Crystal record: Cs5Sr2Sb3 (I4/mmm)

The formula and the starting structure were drawn at random, so another structure may well be more stable.

Method
PBE: plane-wave DFT (VASP), gave the structure
PET-OMat-S+D3(BJ): machine-learned potential, relaxed for itself

Computing times, on virtual CPUs of a shared server
Method | k-points | One run
PBE (VASP) | 4×4×4 | 3.1 min on 1 CPU
PET-OMat-S+D3(BJ) | n/a | under 1 s on 1 CPU
One run is the wall time to compute the 10-atom cell from scratch, at fixed geometry with those k-points, plus any analysis of its bands, orbitals and charges, which differs between methods.

Properties
Method | Band gap (eV) | Formation energy (eV/atom) | Volume per atom (Å³) | Bulk modulus (GPa)
PBE | 0.28 | −0.583 | 50.18 | n/a
PET-OMat-S+D3(BJ) | n/a | −0.589 | 47.77 | 16

The PBE gap is so narrow that the bands may be crossed or inverted. Local-orbital PBEsol in the program SIESTA disagrees on the formation energy, giving −0.747 eV/atom.

Stability
At 0 K, PBE finds no imaginary vibration at the zone centre.

Structure
The crystal is tetragonal (I4/mmm). Its primitive cell in JSON:
{"lattice_angstrom": [[0.0, -5.9885, 0.0], [-5.9885, 0.0, 0.0], [2.9942, -2.9942, -13.9927]], "species": ["Sr", "Sr", "Sb", "Sb", "Sb", "Cs", "Cs", "Cs", "Cs", "Cs"], "fractional": [[0.75, 0.75, 0.5], [0.25, 0.25, 0.5], [0.3085, 0.6915, 0.3829], [0.0, 0.0, 0.0], [0.6915, 0.3085, 0.6171], [0.5986, 0.9014, 0.8028], [0.0986, 0.4014, 0.8028], [0.5, 0.5, 0.0], [0.4014, 0.0986, 0.1972], [0.9014, 0.5986, 0.1972]]}